Relaxed crystal structures

Li2PtF6 (P42/mnm), relaxed in r2SCAN:
{"group": "P4_2/mnm", "cell": {"a": 4.624, "c": 9.115}, "sites": [["Pt", "2a", 0, 0, 0], ["Li", "4e", 0, 0, 0.3366], ["F", "4f", 0.2973, 0.2973, 0], ["F", "8j", 0.3063, 0.3063, 0.3379]]}

HgCd2F6 (I4/mmm), relaxed in r2SCAN:
{"group": "I4/mmm", "cell": {"a": 3.843, "c": 16.37}, "sites": [["Hg", "2a", 0, 0, 0], ["Cd", "4e", 0, 0, 0.3317], ["F", "4d", 0, 0.5, 0.25], ["F", "8g", 0, 0.5, 0.0869]]}
